Relaxed surfaces of Cu3O6N6Ce2Sr10 (Immm)

Miller indices refer to the conventional cell with roughly a = 3.7 Å, b = 11.1 Å, c = 22.9 Å. A slab's termination, or an adsorbate's site, needn't be the most stable one. Unless it was free, the lattice is the bulk crystal's, which may come from another functional.

A (001) slab (2 Ce, 3 Cu, 6 N, 6 O and 10 Sr atoms, net moment 0.7 μB), relaxed in r2SCAN:
27
Lattice="3.6977 0 0 0 11.0527 0 0 0 24.4819" pbc="T T F"
Sr 0 0 7.818
Sr 0 3.66 7.8
Sr 0 7.393 7.8
O 1.849 1.775 7.965
O 1.849 9.278 7.965
N 1.849 5.526 8.166
Ce 1.849 5.526 10.255
O 0 0 10.405
Sr 1.849 1.884 10.354
N 0 3.841 10.38
N 0 7.212 10.38
Sr 1.849 9.169 10.354
Cu 0 0 12.241
Cu 0 3.809 12.241
Cu 0 7.244 12.241
O 0 0 14.077
Sr 1.849 1.884 14.128
N 0 3.841 14.102
N 0 7.212 14.102
Sr 1.849 9.169 14.128
Ce 1.849 5.526 14.227
N 1.849 5.526 16.316
O 1.849 1.775 16.517
O 1.849 9.278 16.517
Sr 0 0 16.664
Sr 0 3.66 16.682
Sr 0 7.393 16.682

A (001) slab with Sr6O4 beyond the crystal's formula (4 Ce, 6 Cu, 12 N, 16 O and 26 Sr atoms, net moment 2.9 μB), relaxed in r2SCAN:
64
Lattice="3.6977 0 0 0 22.1053 0 0 0 29.6641" pbc="T T F"
Sr 1.849 13.14 7.796
Sr 1.849 20.018 7.796
O 0 14.76 7.924
Sr 1.849 16.579 7.931
O 0 18.398 7.924
O 1.849 12.779 10.268
O 1.849 20.379 10.268
Sr 0 0.16 10.364
Sr 0 3.685 10.385
Sr 0 7.368 10.385
Sr 0 10.893 10.364
Sr 0 14.701 10.438
Sr 0 18.457 10.438
O 1.849 1.833 10.619
O 1.849 9.22 10.619
N 1.849 16.579 10.644
N 1.849 5.526 10.762
Ce 1.849 5.526 12.847
Ce 1.849 16.579 12.845
Sr 1.849 12.904 12.891
Sr 1.849 20.254 12.891
Sr 1.849 1.899 12.984
N 0 3.85 12.976
N 0 7.203 12.976
Sr 1.849 9.153 12.984
O 0 11.073 12.976
N 0 14.878 12.974
N 0 18.28 12.974
O 0 22.085 12.976
Cu 0 3.826 14.832
Cu 0 7.226 14.832
Cu 0 11.106 14.832
Cu 0 14.837 14.832
Cu 0 18.321 14.832
Cu 0 22.052 14.832
Sr 1.849 1.899 16.68
N 0 3.85 16.688
N 0 7.203 16.688
Sr 1.849 9.153 16.68
O 0 11.073 16.688
N 0 14.878 16.69
N 0 18.28 16.69
O 0 22.085 16.688
Ce 1.849 5.526 16.817
Sr 1.849 12.904 16.773
Ce 1.849 16.579 16.82
Sr 1.849 20.254 16.773
N 1.849 5.526 18.902
O 1.849 1.833 19.045
O 1.849 9.22 19.045
N 1.849 16.579 19.02
Sr 0 14.701 19.226
Sr 0 18.457 19.226
Sr 0 0.16 19.3
Sr 0 3.685 19.279
Sr 0 7.368 19.279
Sr 0 10.893 19.3
O 1.849 12.779 19.396
O 1.849 20.379 19.396
O 0 14.76 21.741
Sr 1.849 16.579 21.733
O 0 18.398 21.741
Sr 1.849 13.14 21.869
Sr 1.849 20.018 21.869

A (001) slab with N2Sr12O8 beyond the crystal's formula (4 Ce, 6 Cu, 14 N, 20 O and 32 Sr atoms, net moment 3.3 μB), relaxed in r2SCAN:
76
Lattice="7.3954 0 0 0 11.0527 0 0 0 30.1059" pbc="T T F"
Sr 1.724 1.937 8.003
Sr 5.671 1.937 8.003
Sr 1.724 9.116 8.003
Sr 5.671 9.116 8.003
N 0 0 8.09
O 0 3.724 8.118
O 3.698 3.719 8.112
Sr 1.871 5.526 8.086
Sr 5.525 5.526 8.086
O 0 7.329 8.118
O 3.698 7.333 8.112
Sr 0 0 10.539
O 1.883 1.787 10.609
O 5.512 1.787 10.609
Sr 3.698 3.649 10.584
Sr 0 3.669 10.617
Sr 0 7.384 10.617
Sr 3.698 7.403 10.584
O 1.883 9.265 10.609
O 5.512 9.265 10.609
Sr 3.698 0 10.672
N 1.841 5.526 10.892
N 5.554 5.526 10.892
Ce 1.854 5.526 13.035
Ce 5.541 5.526 13.035
Sr 1.84 1.889 13.126
Sr 5.555 1.889 13.126
Sr 1.84 9.164 13.126
Sr 5.555 9.164 13.126
O 0 0 13.244
O 3.698 0 13.18
N 0 3.836 13.196
N 3.698 3.841 13.202
N 0 7.217 13.196
N 3.698 7.212 13.202
Cu 3.698 0 15.027
Cu 0 0 15.079
Cu 0 3.808 15.051
Cu 3.698 3.808 15.055
Cu 0 7.245 15.051
Cu 3.698 7.245 15.055
O 0 0 16.926
O 3.698 0 16.862
N 0 3.841 16.904
N 3.698 3.836 16.91
N 0 7.212 16.904
N 3.698 7.217 16.91
Sr 1.857 1.889 16.98
Sr 5.538 1.889 16.98
Sr 1.857 9.164 16.98
Sr 5.538 9.164 16.98
Ce 1.843 5.526 17.071
Ce 5.552 5.526 17.071
N 1.856 5.526 19.214
N 5.539 5.526 19.214
Sr 0 0 19.434
O 1.814 1.787 19.496
O 5.581 1.787 19.496
Sr 0 3.649 19.522
Sr 3.698 3.669 19.489
Sr 0 7.403 19.522
Sr 3.698 7.384 19.489
O 1.814 9.265 19.496
O 5.581 9.265 19.496
Sr 3.698 0 19.567
N 3.698 0 22.016
O 0 3.719 21.994
O 3.698 3.724 21.988
Sr 1.827 5.526 22.02
Sr 5.569 5.526 22.02
O 0 7.333 21.994
O 3.698 7.329 21.988
Sr 1.974 1.937 22.103
Sr 5.422 1.937 22.103
Sr 1.974 9.116 22.103
Sr 5.422 9.116 22.103

A (001) slab with Ce2Cu3N6Sr10O4 beyond the crystal's formula (4 Ce, 6 Cu, 12 N, 10 O and 20 Sr atoms, net moment 0.9 μB), relaxed in r2SCAN:
52
Lattice="3.6977 0 0 0 11.0527 0 0 0 35.9049" pbc="T T F"
Sr 0 0 7.502
Sr 0 3.664 7.747
Sr 0 7.389 7.747
O 1.849 1.723 7.958
O 1.849 9.329 7.958
N 1.849 5.526 8.116
Ce 1.849 5.526 10.213
Sr 1.849 1.968 10.341
N 0 3.848 10.324
N 0 7.205 10.324
Sr 1.849 9.085 10.341
Cu 0 0 12.206
Cu 0 3.829 12.202
Cu 0 7.224 12.202
N 0 3.851 14.049
N 0 7.201 14.049
Sr 1.849 1.83 14.141
Sr 1.849 9.222 14.141
O 0 0 14.202
Ce 1.849 5.526 14.225
N 1.849 5.526 16.355
O 1.849 1.793 16.645
O 1.849 9.259 16.645
Sr 0 0 16.713
Sr 0 3.656 16.67
Sr 0 7.397 16.67
Sr 1.849 1.871 19.235
Sr 1.849 5.526 19.192
Sr 1.849 9.182 19.235
O 0 3.733 19.26
O 0 7.32 19.26
N 0 0 19.55
Ce 0 0 21.68
O 1.849 5.526 21.703
Sr 0 3.696 21.763
Sr 0 7.357 21.763
N 1.849 1.675 21.856
N 1.849 9.378 21.856
Cu 1.849 1.698 23.703
Cu 1.849 5.526 23.699
Cu 1.849 9.355 23.703
N 1.849 1.678 25.581
Sr 0 3.558 25.564
Sr 0 7.494 25.564
N 1.849 9.374 25.581
Ce 0 0 25.692
N 0 0 27.789
O 0 3.803 27.947
O 0 7.25 27.947
Sr 1.849 1.863 28.158
Sr 1.849 9.19 28.158
Sr 1.849 5.526 28.403
